Relaxed structures from a DFT study of Mo(CO)5 adsorbed on Mo/Si-terminated tetragonal MoSi2(110)

They can include metastable forms and reference structures, such as a clean host or a free molecule. Learned potentials proposed many of the starting structures, and made any amorphous part.

A slab (C5Mo37O5Si72), relaxed in rev-vdW-DF2 with the first 54 atoms held:
119
Lattice="13.6297 0 0 -6.8034 11.8102 0 0 0 25" pbc="T T F"
Si 3.422 0.648 6
Si 7.966 0.648 6
Si 12.509 0.648 6
Mo 1.138 1.968 6
Mo 5.681 1.968 6
Mo 10.224 1.968 6
Si -1.147 3.289 6
Si 3.396 3.289 6
Si 7.94 3.289 6
Si 1.154 4.585 6
Si 5.698 4.585 6
Si 10.241 4.585 6
Mo -1.13 5.905 6
Mo 3.413 5.905 6
Mo 7.956 5.905 6
Si -3.415 7.226 6
Si 1.129 7.226 6
Si 5.672 7.226 6
Si -1.113 8.521 6
Si 3.43 8.521 6
Si 7.973 8.521 6
Mo -3.398 9.842 6
Mo 1.145 9.842 6
Mo 5.689 9.842 6
Si -5.683 11.162 6
Si -1.139 11.162 6
Si 3.404 11.162 6
Mo 0 0 8.274
Mo 4.543 0 8.274
Mo 9.086 0 8.274
Si 2.259 1.321 8.274
Si 6.802 1.321 8.274
Si 11.345 1.321 8.274
Si 0.017 2.616 8.274
Si 4.56 2.616 8.274
Si 9.103 2.616 8.274
Mo -2.268 3.937 8.274
Mo 2.275 3.937 8.274
Mo 6.819 3.937 8.274
Si -0.009 5.257 8.274
Si 4.534 5.257 8.274
Si 9.077 5.257 8.274
Si -2.251 6.553 8.274
Si 2.292 6.553 8.274
Si 6.835 6.553 8.274
Mo -4.536 7.873 8.274
Mo 0.008 7.873 8.274
Mo 4.551 7.873 8.274
Si -2.277 9.194 8.274
Si 2.266 9.194 8.274
Si 6.809 9.194 8.274
Si -4.519 10.49 8.274
Si 0.024 10.49 8.274
Si 4.568 10.49 8.274
Mo 5.685 1.967 10.521
Mo 10.224 1.975 10.519
Mo -1.137 5.901 10.526
Mo 3.409 5.898 10.525
Mo 7.959 5.906 10.516
Mo -3.398 9.84 10.517
Mo 1.146 9.844 10.512
Mo 5.683 9.83 10.502
Si 3.423 0.646 10.572
Si 7.967 0.648 10.569
Si 12.512 0.634 10.569
Mo 1.148 1.977 10.564
Si -1.155 3.292 10.565
Si 3.407 3.287 10.58
Si 7.944 3.29 10.571
Si 1.153 4.592 10.563
Si 5.701 4.581 10.562
Si 10.233 4.589 10.575
Si -3.415 7.227 10.574
Si 1.128 7.228 10.562
Si 5.674 7.223 10.562
Si -1.114 8.525 10.565
Si 3.428 8.52 10.56
Si 7.972 8.522 10.565
Si -5.688 11.156 10.582
Si -1.136 11.16 10.565
Si 3.404 11.158 10.56
Mo 6.819 3.94 12.714
Mo -4.541 7.885 12.719
Mo 0.01 7.879 12.709
Mo 4.547 7.865 12.711
Mo -2.248 11.801 12.713
Mo 2.295 11.808 12.713
Mo 6.816 11.806 12.747
Si 6.786 1.338 12.827
Si 11.318 1.303 12.777
Si -0.013 2.634 12.819
Si 4.593 2.599 12.842
Si 9.129 2.595 12.831
Mo -2.261 3.93 12.753
Mo 2.292 3.962 12.837
Si -0.01 5.306 12.815
Si 4.563 5.287 12.792
Si 9.049 5.276 12.838
Si -2.223 6.547 12.834
Si 6.869 6.545 12.824
Si 2.311 6.59 12.805
Si -2.301 9.204 12.823
Si 2.242 9.216 12.814
Si 6.784 9.213 12.803
Si -4.491 10.483 12.816
Si 0.049 10.479 12.823
Si 4.593 10.47 12.799
Si 2.271 1.298 12.908
C 2.675 4.486 14.753
Mo 0.919 1.927 15.089
C -0.803 2.984 15.084
O -1.801 3.621 15.179
C 2.695 1.004 15.543
C -0.043 0.364 15.819
O 3.007 4.916 15.787
O 3.685 0.505 15.884
O 6.212 11.27 16.277
C 1.186 2.829 16.873
O 1.323 3.341 17.896

A slab (C5Mo37O5Si72), relaxed in rev-vdW-DF2 with the first 54 atoms held:
119
Lattice="13.6297 0 0 -6.8034 11.8102 0 0 0 25" pbc="T T F"
Si 3.422 0.648 6
Si 7.966 0.648 6
Si 12.509 0.648 6
Mo 1.138 1.968 6
Mo 5.681 1.968 6
Mo 10.224 1.968 6
Si -1.147 3.289 6
Si 3.396 3.289 6
Si 7.94 3.289 6
Si 1.154 4.585 6
Si 5.698 4.585 6
Si 10.241 4.585 6
Mo -1.13 5.905 6
Mo 3.413 5.905 6
Mo 7.956 5.905 6
Si -3.415 7.226 6
Si 1.129 7.226 6
Si 5.672 7.226 6
Si -1.113 8.521 6
Si 3.43 8.521 6
Si 7.973 8.521 6
Mo -3.398 9.842 6
Mo 1.145 9.842 6
Mo 5.689 9.842 6
Si -5.683 11.162 6
Si -1.139 11.162 6
Si 3.404 11.162 6
Mo 0 0 8.274
Mo 4.543 0 8.274
Mo 9.086 0 8.274
Si 2.259 1.321 8.274
Si 6.802 1.321 8.274
Si 11.345 1.321 8.274
Si 0.017 2.616 8.274
Si 4.56 2.616 8.274
Si 9.103 2.616 8.274
Mo -2.268 3.937 8.274
Mo 2.275 3.937 8.274
Mo 6.819 3.937 8.274
Si -0.009 5.257 8.274
Si 4.534 5.257 8.274
Si 9.077 5.257 8.274
Si -2.251 6.553 8.274
Si 2.292 6.553 8.274
Si 6.835 6.553 8.274
Mo -4.536 7.873 8.274
Mo 0.008 7.873 8.274
Mo 4.551 7.873 8.274
Si -2.277 9.194 8.274
Si 2.266 9.194 8.274
Si 6.809 9.194 8.274
Si -4.519 10.49 8.274
Si 0.024 10.49 8.274
Si 4.568 10.49 8.274
Si 7.953 0.649 10.547
Mo 1.143 1.98 10.523
Mo 5.673 1.971 10.511
Mo 10.215 1.959 10.508
Mo 7.958 5.901 10.515
Mo -3.401 9.849 10.509
Mo 1.146 9.838 10.52
Mo 5.701 9.843 10.507
Si 3.411 11.155 10.545
Si 3.42 0.648 10.554
Si 12.499 0.638 10.562
Si -1.159 3.257 10.555
Si 3.399 3.295 10.587
Si 7.94 3.283 10.567
Si 1.171 4.58 10.559
Si 5.697 4.587 10.576
Si 10.226 4.583 10.587
Mo -1.128 5.909 10.582
Mo 3.404 5.895 10.559
Si -3.411 7.218 10.592
Si 1.151 7.223 10.562
Si 5.687 7.228 10.561
Si -1.121 8.536 10.56
Si 3.442 8.529 10.569
Si 7.982 8.518 10.566
Si -5.682 11.162 10.558
Si -1.142 11.167 10.563
Mo 0.001 -0.001 12.703
Mo 4.526 0.018 12.708
Mo 6.814 3.922 12.718
Si -0.071 5.098 12.725
Mo -4.514 7.869 12.728
Mo 4.607 7.893 12.703
Mo 2.273 11.794 12.673
Si 2.239 1.303 12.791
Si 6.792 1.33 12.812
Si 11.281 1.303 12.825
Si 0 2.524 12.804
Si 4.582 2.605 12.799
Si 9.091 2.552 12.825
Mo 2.232 3.927 12.837
Mo 11.304 3.858 12.776
Si 9.034 5.272 12.829
Si 6.867 6.537 12.83
Mo 0.045 7.979 12.778
Si 2.306 9.244 12.83
Si 6.833 9.212 12.809
Si -2.29 9.258 12.808
Si -4.52 10.473 12.815
Si 0.032 10.53 12.795
Si 4.592 10.483 12.808
Si 4.536 5.278 12.854
Si 2.397 6.69 12.916
Si -2.223 6.693 13.082
C -1.429 5.34 14.289
C -0.238 8.379 14.744
O -2.108 4.372 14.832
Mo 0.834 5.935 14.879
C 1.772 4.284 15.197
O 2.44 3.293 15.268
C 2.36 6.943 15.698
O -0.544 8.841 15.777
O 3.231 7.545 16.174
C -0.045 5.787 16.707
O -0.529 5.634 17.738

A slab (C5Mo37O5Si72), relaxed in rev-vdW-DF2 with the first 54 atoms held:
119
Lattice="13.6297 0 0 -6.8034 11.8102 0 0 0 25" pbc="T T F"
Si 3.422 0.648 6
Si 7.966 0.648 6
Si 12.509 0.648 6
Mo 1.138 1.968 6
Mo 5.681 1.968 6
Mo 10.224 1.968 6
Si -1.147 3.289 6
Si 3.396 3.289 6
Si 7.94 3.289 6
Si 1.154 4.585 6
Si 5.698 4.585 6
Si 10.241 4.585 6
Mo -1.13 5.905 6
Mo 3.413 5.905 6
Mo 7.956 5.905 6
Si -3.415 7.226 6
Si 1.129 7.226 6
Si 5.672 7.226 6
Si -1.113 8.521 6
Si 3.43 8.521 6
Si 7.973 8.521 6
Mo -3.398 9.842 6
Mo 1.145 9.842 6
Mo 5.689 9.842 6
Si -5.683 11.162 6
Si -1.139 11.162 6
Si 3.404 11.162 6
Mo 0 0 8.274
Mo 4.543 0 8.274
Mo 9.086 0 8.274
Si 2.259 1.321 8.274
Si 6.802 1.321 8.274
Si 11.345 1.321 8.274
Si 0.017 2.616 8.274
Si 4.56 2.616 8.274
Si 9.103 2.616 8.274
Mo -2.268 3.937 8.274
Mo 2.275 3.937 8.274
Mo 6.819 3.937 8.274
Si -0.009 5.257 8.274
Si 4.534 5.257 8.274
Si 9.077 5.257 8.274
Si -2.251 6.553 8.274
Si 2.292 6.553 8.274
Si 6.835 6.553 8.274
Mo -4.536 7.873 8.274
Mo 0.008 7.873 8.274
Mo 4.551 7.873 8.274
Si -2.277 9.194 8.274
Si 2.266 9.194 8.274
Si 6.809 9.194 8.274
Si -4.519 10.49 8.274
Si 0.024 10.49 8.274
Si 4.568 10.49 8.274
Mo 1.142 1.981 10.535
Mo 5.686 1.967 10.508
Mo 10.224 1.967 10.512
Mo -1.13 5.903 10.514
Mo -3.393 9.845 10.508
Mo 1.14 9.847 10.51
Mo 5.678 9.824 10.538
Si 3.416 0.641 10.568
Si 7.967 0.648 10.563
Si 12.509 0.647 10.562
Si -1.148 3.287 10.572
Si 3.391 3.276 10.555
Si 7.948 3.287 10.576
Si 1.141 4.588 10.577
Si 5.717 4.571 10.556
Si 10.239 4.585 10.581
Mo 3.414 5.908 10.555
Mo 7.948 5.9 10.55
Si -3.41 7.227 10.561
Si 1.117 7.231 10.562
Si 5.689 7.217 10.579
Si -1.12 8.523 10.561
Si 3.418 8.527 10.565
Si 7.978 8.527 10.574
Si -5.684 11.16 10.562
Si -1.14 11.162 10.558
Si 3.402 11.163 10.565
Mo 9.086 0.004 12.714
Mo 11.36 3.923 12.724
Si 4.504 5.189 12.737
Mo -4.505 7.886 12.705
Mo -0.005 7.886 12.713
Mo -2.256 11.807 12.71
Mo 6.822 11.8 12.707
Si 2.216 1.318 12.842
Si 6.799 1.328 12.806
Si 11.329 1.339 12.816
Si 4.585 2.548 12.765
Si 0.038 2.583 12.849
Si 9.114 2.6 12.816
Mo 6.78 3.916 12.756
Mo 2.283 3.951 12.766
Si -0.051 5.265 12.834
Si -2.228 6.535 12.821
Si 2.248 6.624 12.806
Mo 4.527 7.902 12.832
Si -2.292 9.217 12.818
Si 2.225 9.236 12.825
Si 6.819 9.223 12.847
Si -4.489 10.475 12.82
Si 0.028 10.479 12.808
Si 4.584 10.519 12.806
Si 9.073 5.269 12.857
Si 6.923 6.618 12.941
C 3.695 4.699 14.681
C 4.432 8.456 14.776
O 2.68 4.124 15.025
Mo 5.524 5.691 14.951
C 6.446 4.087 15.632
C 7.061 6.816 15.679
O 4.281 8.961 15.818
O 6.996 3.148 16.053
O 7.88 7.447 16.199
C 4.651 6.079 16.732
O 4.143 6.273 17.747

A slab (C5Mo37O5Si72), relaxed in rev-vdW-DF2 with the first 54 atoms held:
119
Lattice="13.6297 0 0 -6.8034 11.8102 0 0 0 25" pbc="T T F"
Si 3.422 0.648 6
Si 7.966 0.648 6
Si 12.509 0.648 6
Mo 1.138 1.968 6
Mo 5.681 1.968 6
Mo 10.224 1.968 6
Si -1.147 3.289 6
Si 3.396 3.289 6
Si 7.94 3.289 6
Si 1.154 4.585 6
Si 5.698 4.585 6
Si 10.241 4.585 6
Mo -1.13 5.905 6
Mo 3.413 5.905 6
Mo 7.956 5.905 6
Si -3.415 7.226 6
Si 1.129 7.226 6
Si 5.672 7.226 6
Si -1.113 8.521 6
Si 3.43 8.521 6
Si 7.973 8.521 6
Mo -3.398 9.842 6
Mo 1.145 9.842 6
Mo 5.689 9.842 6
Si -5.683 11.162 6
Si -1.139 11.162 6
Si 3.404 11.162 6
Mo 0 0 8.274
Mo 4.543 0 8.274
Mo 9.086 0 8.274
Si 2.259 1.321 8.274
Si 6.802 1.321 8.274
Si 11.345 1.321 8.274
Si 0.017 2.616 8.274
Si 4.56 2.616 8.274
Si 9.103 2.616 8.274
Mo -2.268 3.937 8.274
Mo 2.275 3.937 8.274
Mo 6.819 3.937 8.274
Si -0.009 5.257 8.274
Si 4.534 5.257 8.274
Si 9.077 5.257 8.274
Si -2.251 6.553 8.274
Si 2.292 6.553 8.274
Si 6.835 6.553 8.274
Mo -4.536 7.873 8.274
Mo 0.008 7.873 8.274
Mo 4.551 7.873 8.274
Si -2.277 9.194 8.274
Si 2.266 9.194 8.274
Si 6.809 9.194 8.274
Si -4.519 10.49 8.274
Si 0.024 10.49 8.274
Si 4.568 10.49 8.274
Mo 1.137 1.971 10.516
Mo 5.673 1.958 10.502
Mo 10.23 1.972 10.519
Mo -1.13 5.897 10.526
Mo 3.411 5.904 10.517
Mo -3.402 9.835 10.525
Mo 1.147 9.843 10.512
Mo 5.686 9.844 10.521
Si 3.419 0.648 10.562
Si 7.962 0.645 10.56
Si 12.508 0.652 10.571
Si -1.139 3.284 10.575
Si 3.397 3.288 10.566
Si 7.926 3.285 10.569
Si 1.156 4.585 10.574
Si 5.695 4.576 10.582
Si 10.248 4.579 10.565
Mo 7.959 5.918 10.564
Si -3.407 7.228 10.563
Si 1.132 7.227 10.565
Si 5.67 7.226 10.573
Si -1.11 8.522 10.562
Si 3.427 8.523 10.565
Si 7.966 8.53 10.579
Si -5.687 11.163 10.562
Si -1.14 11.16 10.56
Si 3.404 11.163 10.569
Mo 0.003 0.002 12.714
Mo 9.079 0.01 12.713
Mo 2.288 3.938 12.719
Mo 6.821 3.926 12.747
Mo 0.011 7.878 12.709
Mo 4.537 7.879 12.713
Mo -2.266 11.802 12.711
Si 2.235 1.346 12.824
Si 6.772 1.333 12.799
Si 11.314 1.332 12.831
Si 0.047 2.601 12.838
Si 4.589 2.604 12.803
Si 9.102 2.584 12.777
Mo 11.353 3.939 12.753
Si 9.108 5.24 12.819
Si -0.028 5.279 12.834
Si 4.515 5.278 12.816
Si 2.313 6.537 12.823
Si -2.208 6.577 12.815
Mo -4.521 7.901 12.836
Si -2.254 9.229 12.805
Si 2.245 9.21 12.823
Si 6.778 9.214 12.843
Si -4.507 10.53 12.792
Si 0.056 10.48 12.814
Si 4.591 10.485 12.828
Si 6.811 6.553 12.909
C -4.254 8.493 14.753
C 9.808 4.731 15.084
Mo 8.033 5.695 15.089
O 10.857 4.183 15.179
C 6.343 6.768 15.546
C 7.163 4.078 15.819
O -4.043 8.994 15.787
O 5.414 7.372 15.888
O 6.669 3.13 16.277
C 8.683 6.377 16.872
O 9.061 6.75 17.895
